Relaxed structures from a DFT study of these cases:
- the reaction Hf* + F* + H(Me2amd)(g) → Hf(Me2amd)* + HF(g) (Me2amd = N,N'-dimethylacetamidinate) at a top Hf atom (originally bonded to already come out onto the surface, 6.3 Å from its site, and has 6 F) on fluorinated monoclinic HfO2(-111), with 18.3 F per nm²
- the reaction Hf(Me2amd)* + 3 F* → Hf vacancy + HfF3(Me2amd)(g) (Me2amd = N,N'-dimethylacetamidinate) at a top Hf atom (originally bonded to already come out onto the surface, 6.3 Å from its site, and has 6 F) on fluorinated monoclinic HfO2(-111), with 18.3 F per nm²
- the reaction Hf* + 4 F* → Hf vacancy + HfF4(g) at a top Hf atom (originally bonded to already come out onto the surface, 6.3 Å from its site, and has 6 F) on fluorinated monoclinic HfO2(-111), with 18.3 F per nm²
- the reaction Hf* + 4 F* + H(Me2amd)(g) → Hf vacancy + HfF3(Me2amd)(g) + HF(g) (Me2amd = N,N'-dimethylacetamidinate) at a top Hf atom (originally bonded to already come out onto the surface, 6.3 Å from its site, and has 6 F) on fluorinated monoclinic HfO2(-111), with 18.3 F per nm²
- a top Hf atom (originally bonded to already come out onto the surface, 6.3 Å from its site, and has 6 F) carrying 1 Me2amd (the surface has 1 F fewer; Me2amd = N,N'-dimethylacetamidinate) on fluorinated monoclinic HfO2(-111), with 18.3 F per nm²

They can include metastable forms and reference structures, such as a clean host or a free molecule. Learned potentials proposed many of the starting structures, and made any amorphous part.

A slab (C4F47H9Hf36N2O48), relaxed in r2SCAN+rVV10 with the first 48 atoms held:
146
Lattice="11.8704 0 0 -4.9449 11.0328 0 0 0 30" pbc="T T F"
F 9.338 1.95 6.002
F 3.736 5.632 6
F -1.868 9.308 6
F 6.496 1.331 6.55
F 0.893 5.012 6.549
F 7.156 8.689 6.55
F 2.478 2.904 6.79
F 8.741 6.584 6.793
F 3.136 10.257 6.793
F -0.059 2.375 6.91
F 6.208 6.051 6.912
F 0.603 9.726 6.913
F 7.902 3.656 7.112
F 2.297 7.333 7.113
F -3.308 11.009 7.113
F 10.588 0.273 7.436
F 4.982 3.952 7.436
F -0.624 7.63 7.437
O 4.238 0.622 7.831
Hf 9.644 2.478 7.787
O -1.368 4.301 7.831
Hf 4.039 6.155 7.787
O 4.898 7.978 7.832
Hf -1.566 9.832 7.787
Hf 6.326 0.195 8.047
Hf 0.721 3.875 8.045
Hf 6.986 7.552 8.046
Hf 3.796 2.488 8.232
Hf -1.809 6.166 8.234
Hf 4.457 9.844 8.233
F 8.348 0.873 8.5
F 2.743 4.551 8.499
F -2.862 8.229 8.502
Hf 0.484 0.349 8.714
Hf 6.749 4.027 8.713
Hf 1.143 7.705 8.713
F 1.806 2.053 8.871
O 5.873 2.157 8.941
F 8.072 5.729 8.873
O 0.267 5.835 8.941
F 2.467 9.407 8.875
O 6.533 9.512 8.942
O -0.677 2.062 9.205
O 5.588 5.74 9.205
O -0.017 9.419 9.206
O 8.494 3.226 9.455
O 2.889 6.904 9.455
O -2.716 10.583 9.456
O 3.796 2.9 10.19
O -1.786 6.602 10.165
O 4.478 10.288 10.165
O 6.599 0.201 10.505
O 1.01 3.867 10.511
O 7.267 7.553 10.476
O 0.214 0.269 10.792
O 6.48 3.935 10.822
O 0.878 7.621 10.82
Hf 5.477 1.997 11.132
Hf -0.1 5.657 11.118
Hf 6.151 9.316 11.067
Hf -0.277 2.312 11.235
O 4.864 7.77 11.218
O 4.199 0.417 11.287
O -1.388 4.087 11.26
Hf 5.977 5.992 11.304
Hf 0.387 9.669 11.312
Hf 8.54 3.497 11.523
Hf 2.93 7.147 11.503
Hf -2.675 10.86 11.487
O 9.66 1.685 11.606
O 4.035 5.352 11.557
O -1.569 9.064 11.598
Hf 8.359 0.112 11.726
Hf -2.843 7.461 11.716
Hf 2.779 3.779 11.799
O 8.029 5.543 11.998
O 2.452 9.204 12.021
O 1.735 1.833 12.054
O 7.227 1.904 12.337
O 1.646 5.595 12.329
O -3.972 9.298 12.271
O -1.195 6.517 12.624
O 5.127 10.158 12.635
O 4.453 2.814 12.712
F -0.223 2.678 13.303
O 6.004 6.337 13.342
O 0.514 10.042 13.354
O 8.709 3.652 13.586
O 3.31 7.373 13.58
O -2.339 10.996 13.738
O 8.098 0.029 13.858
O 2.382 3.676 13.925
O -3.262 7.355 13.863
F 0.757 7.52 13.977
Hf 7.676 5.371 14.108
Hf 2.199 9.104 14.143
Hf 1.416 1.771 14.214
O 0.185 0.124 14.268
Hf -3.521 9.366 14.415
Hf 7.672 2.137 14.492
O 6.399 3.776 14.464
F -0.019 5.158 14.456
Hf 1.96 5.687 14.639
Hf -1.245 6.894 14.647
F 6.259 8.761 14.624
Hf 5.201 10.731 14.564
F 5.665 1.347 14.712
F 9.801 1.692 14.845
Hf 4.454 3.385 14.785
O -1.541 8.895 14.878
O 4.008 5.306 15.018
Hf 4.896 7.076 15.039
Hf -0.626 10.698 14.995
F 3.259 1.665 15.28
F 4.01 9.17 15.279
F 9.319 5.544 15.422
F 6.727 6.226 15.722
F 1.145 9.794 15.742
F 2.414 7.41 15.752
F 0.637 2.319 15.865
F 7.821 0.908 16.209
F 8.321 3.197 16.226
F 1.761 4.85 16.335
F -0.272 6.912 16.312
F -3.796 9.553 16.294
F 4.857 3.092 16.629
F 5.269 11.018 16.624
F -1.007 10.785 16.849
F 4.894 7.41 16.906
Hf 9.374 1.786 17.442
H 8.872 5.214 17.971
H -1.281 5.642 18.017
H 1.46 1.283 18.077
N 10.129 3.591 18.237
H -4.571 10.93 18.18
N -0.584 1.724 18.392
H 0.997 4.405 18.378
C -2.045 4.99 18.446
C 0.579 0.884 18.587
C -0.582 3.036 18.619
F 8.311 1.268 18.885
C 0.549 3.813 19.181
H -2.142 5.215 19.513
H 0.811 0.771 19.65
H 1.311 3.166 19.606
H 0.189 4.51 19.939

A slab (C4F47H9Hf36N2O48), relaxed in r2SCAN+rVV10 with the first 48 atoms held:
146
Lattice="11.8704 0 0 -4.9449 11.0328 0 0 0 30" pbc="T T F"
F 9.338 1.95 6.002
F 3.736 5.632 6
F -1.868 9.308 6
F 6.496 1.331 6.55
F 0.893 5.012 6.549
F 7.156 8.689 6.55
F 2.478 2.904 6.79
F 8.741 6.584 6.793
F 3.136 10.257 6.793
F -0.059 2.375 6.91
F 6.208 6.051 6.912
F 0.603 9.726 6.913
F 7.902 3.656 7.112
F 2.297 7.333 7.113
F -3.308 11.009 7.113
F 10.588 0.273 7.436
F 4.982 3.952 7.436
F -0.624 7.63 7.437
O 4.238 0.622 7.831
Hf 9.644 2.478 7.787
O -1.368 4.301 7.831
Hf 4.039 6.155 7.787
O 4.898 7.978 7.832
Hf -1.566 9.832 7.787
Hf 6.326 0.195 8.047
Hf 0.721 3.875 8.045
Hf 6.986 7.552 8.046
Hf 3.796 2.488 8.232
Hf -1.809 6.166 8.234
Hf 4.457 9.844 8.233
F 8.348 0.873 8.5
F 2.743 4.551 8.499
F -2.862 8.229 8.502
Hf 0.484 0.349 8.714
Hf 6.749 4.027 8.713
Hf 1.143 7.705 8.713
F 1.806 2.053 8.871
O 5.873 2.157 8.941
F 8.072 5.729 8.873
O 0.267 5.835 8.941
F 2.467 9.407 8.875
O 6.533 9.512 8.942
O -0.677 2.062 9.205
O 5.588 5.74 9.205
O -0.017 9.419 9.206
O 8.494 3.226 9.455
O 2.889 6.904 9.455
O -2.716 10.583 9.456
O 3.787 2.894 10.177
O -1.813 6.576 10.173
O 4.481 10.277 10.179
O 6.6 0.197 10.469
O 0.966 3.809 10.465
O 7.285 7.563 10.512
O 0.226 0.261 10.81
O 6.486 3.931 10.807
O 0.854 7.638 10.807
Hf 5.502 1.966 11.049
Hf -0.098 5.641 11.082
Hf 6.156 9.32 11.106
Hf -0.299 2.291 11.245
O 4.889 7.766 11.237
O 4.199 0.432 11.276
O -1.388 4.07 11.336
Hf 5.966 5.984 11.3
Hf 0.368 9.671 11.314
Hf 8.529 3.492 11.531
O 4.039 5.347 11.511
Hf 2.914 7.131 11.511
Hf -2.668 10.837 11.51
O 9.628 1.687 11.574
O -1.584 9.044 11.568
Hf 8.362 0.1 11.733
Hf -2.857 7.459 11.748
Hf 2.724 3.833 11.755
O 8 5.533 12.041
O 2.415 9.223 11.986
O 1.737 1.836 12.104
O 1.656 5.588 12.115
O 7.208 1.887 12.304
O -3.966 9.291 12.369
O 4.515 2.913 12.619
O -1.18 6.501 12.627
O 5.137 10.216 12.661
F -0.284 2.434 13.351
O 5.879 6.115 13.388
O 0.447 10.032 13.369
O 3.422 7.476 13.531
O 8.685 3.625 13.638
O -2.276 10.98 13.653
O 2.425 3.652 13.881
O -3.234 7.301 13.879
O 3.106 11.025 13.909
F 0.791 7.496 14.002
Hf 2.157 9.059 14.071
Hf 1.451 1.663 14.19
Hf 7.663 5.365 14.153
F 0.095 4.985 14.258
O 0.213 0.055 14.466
Hf 7.711 2.042 14.475
Hf 4.522 3.255 14.521
F 6.153 8.632 14.465
F 5.592 1.318 14.594
Hf -1.12 6.766 14.587
Hf -3.508 9.315 14.554
O 6.446 3.703 14.69
Hf 5.177 10.6 14.659
F 9.745 1.529 14.966
Hf 4.724 6.888 15.009
O -1.477 8.715 14.989
Hf -0.665 10.589 15.122
F 3.318 1.786 15.347
O 3.969 5.025 15.284
F 3.813 9.134 15.347
F 9.391 5.487 15.433
Hf 1.78 5.031 15.487
F 0.906 2.916 15.685
F 6.637 6.147 15.724
F 1.105 9.55 15.739
F 2.58 6.923 15.804
F -2.644 10.638 15.991
F 0.138 6.286 16.193
F 7.803 8.571 16.331
F 7.572 1.779 16.354
F 5.671 10.216 16.577
F 5.055 7.67 16.814
F 4.652 0.214 16.878
F 2.049 4.5 17.26
H -0.214 1.3 17.451
H 1.52 1.462 17.768
Hf 6.541 8.77 18.141
C 0.57 1.108 18.183
F 6.886 6.901 18.459
N -4.348 10.736 18.494
H 3.383 0.206 18.962
H 0.345 1.723 19.063
C -3.394 10.21 19.249
F 5.069 9.077 19.288
N -3.605 8.907 19.425
H -1.681 8.082 19.741
C -2.233 10.975 19.785
H -3.063 7.005 19.991
C -2.705 8.024 20.125
H 2.373 0.876 20.236
H -1.676 10.401 20.52
H -2.679 8.236 21.199

A slab (C4F47H9Hf36N2O48), relaxed in r2SCAN+rVV10 with the first 48 atoms held:
146
Lattice="11.8704 0 0 -4.9449 11.0328 0 0 0 30" pbc="T T F"
F 9.338 1.95 6.002
F 3.736 5.632 6
F -1.868 9.308 6
F 6.496 1.331 6.55
F 0.893 5.012 6.549
F 7.156 8.689 6.55
F 2.478 2.904 6.79
F 8.741 6.584 6.793
F 3.136 10.257 6.793
F -0.059 2.375 6.91
F 6.208 6.051 6.912
F 0.603 9.726 6.913
F 7.902 3.656 7.112
F 2.297 7.333 7.113
F -3.308 11.009 7.113
F 10.588 0.273 7.436
F 4.982 3.952 7.436
F -0.624 7.63 7.437
O 4.238 0.622 7.831
Hf 9.644 2.478 7.787
O -1.368 4.301 7.831
Hf 4.039 6.155 7.787
O 4.898 7.978 7.832
Hf -1.566 9.832 7.787
Hf 6.326 0.195 8.047
Hf 0.721 3.875 8.045
Hf 6.986 7.552 8.046
Hf 3.796 2.488 8.232
Hf -1.809 6.166 8.234
Hf 4.457 9.844 8.233
F 8.348 0.873 8.5
F 2.743 4.551 8.499
F -2.862 8.229 8.502
Hf 0.484 0.349 8.714
Hf 6.749 4.027 8.713
Hf 1.143 7.705 8.713
F 1.806 2.053 8.871
O 5.873 2.157 8.941
F 8.072 5.729 8.873
O 0.267 5.835 8.941
F 2.467 9.407 8.875
O 6.533 9.512 8.942
O -0.677 2.062 9.205
O 5.588 5.74 9.205
O -0.017 9.419 9.206
O 8.494 3.226 9.455
O 2.889 6.904 9.455
O -2.716 10.583 9.456
O 3.789 2.902 10.18
O -1.807 6.57 10.175
O 4.481 10.282 10.171
O 6.596 0.2 10.465
O 0.973 3.832 10.467
O 7.277 7.557 10.5
O 0.217 0.257 10.809
O 6.483 3.934 10.81
O 0.863 7.627 10.811
Hf 5.494 1.973 11.055
Hf -0.095 5.645 11.091
Hf 6.154 9.319 11.1
O 4.878 7.765 11.235
O 4.208 0.432 11.282
Hf -0.284 2.291 11.254
O -1.381 4.075 11.344
Hf 5.966 5.985 11.297
Hf 0.365 9.668 11.308
Hf 8.535 3.495 11.528
O 4.031 5.343 11.524
Hf 2.919 7.125 11.511
Hf -2.672 10.852 11.51
O 9.634 1.69 11.584
O -1.58 9.045 11.551
Hf 8.36 0.108 11.717
Hf -2.853 7.461 11.735
Hf 2.708 3.811 11.766
O 8.012 5.533 12.029
O 2.423 9.22 11.98
O 1.75 1.845 12.063
O 1.647 5.581 12.192
O 7.203 1.895 12.295
O -3.956 9.277 12.335
O 4.485 2.915 12.646
O -1.156 6.535 12.635
O 5.108 10.2 12.643
F -0.255 2.444 13.342
O 5.922 6.185 13.37
O 0.442 9.973 13.37
O 8.663 3.632 13.635
O 3.386 7.444 13.553
O -2.249 10.966 13.633
O 8.036 0.005 13.893
O 2.351 3.649 13.932
O -3.229 7.301 13.871
Hf 7.655 5.367 14.143
F 0.872 7.394 14.069
Hf 2.178 9.088 14.062
Hf 1.454 1.635 14.255
F 0.01 4.954 14.305
O -4.731 11.031 14.32
F 6.172 8.642 14.422
Hf 7.68 2.051 14.467
Hf 4.48 3.301 14.543
Hf -3.499 9.323 14.513
F 5.584 1.312 14.572
Hf -1.168 6.778 14.606
Hf 5.201 10.661 14.624
O 6.417 3.717 14.689
F 9.725 1.567 14.928
Hf 4.807 7 15.01
O -1.473 8.727 14.998
O 3.997 5.148 15.128
Hf 1.835 5.401 15.139
Hf -0.666 10.598 15.118
F 3.885 9.159 15.295
F 3.345 1.795 15.359
F 9.357 5.497 15.449
F 6.647 6.154 15.731
F 1.134 9.575 15.728
F 0.671 2.279 15.852
F 2.712 7.088 15.917
F -2.682 10.69 15.944
F 0.149 6.428 16.157
F 7.559 1.771 16.345
F 7.796 8.618 16.29
F 5.7 10.286 16.532
F 1.886 4.418 16.718
F 5.162 7.751 16.831
F 4.626 0.166 16.896
H 10.96 1.432 17.952
Hf 6.61 8.91 18.136
H 0.678 2.038 18.38
F 7.05 7.079 18.538
N -4.548 10.979 18.564
C -0.085 1.304 18.65
H -1.331 8.71 18.829
H 3.502 0.27 19.08
N -3.364 9.225 19.096
C -3.425 10.56 19.12
H -2.417 7.417 19.378
F 5.18 9.117 19.361
C -2.19 8.478 19.471
C 2.6 0.382 19.687
H 2.319 1.431 19.713
H -0.461 1.537 19.653
H -1.89 8.67 20.506
H 2.848 0.053 20.698

A molecule (C4F3H9HfN2), relaxed in r2SCAN+rVV10:
19
C4F3H9HfN2
Hf 2.151 -0.244 0.539
F 2.431 -0.19 2.419
F 2.882 -1.789 -0.292
F 3.33 1.14 -0.072
N 0.563 0.867 -0.426
C 0.335 2.054 -1.214
C -0.412 0.021 -0.078
C -1.834 0.22 -0.483
N 0.051 -0.985 0.649
C -0.785 -2.051 1.15
H -0.09 1.823 -2.197
H -0.336 2.76 -0.714
H 1.29 2.551 -1.37
H -2.482 -0.564 -0.104
H -2.191 1.186 -0.121
H -1.907 0.246 -1.572
H -1.215 -2.655 0.344
H -1.603 -1.679 1.775
H -0.178 -2.711 1.767
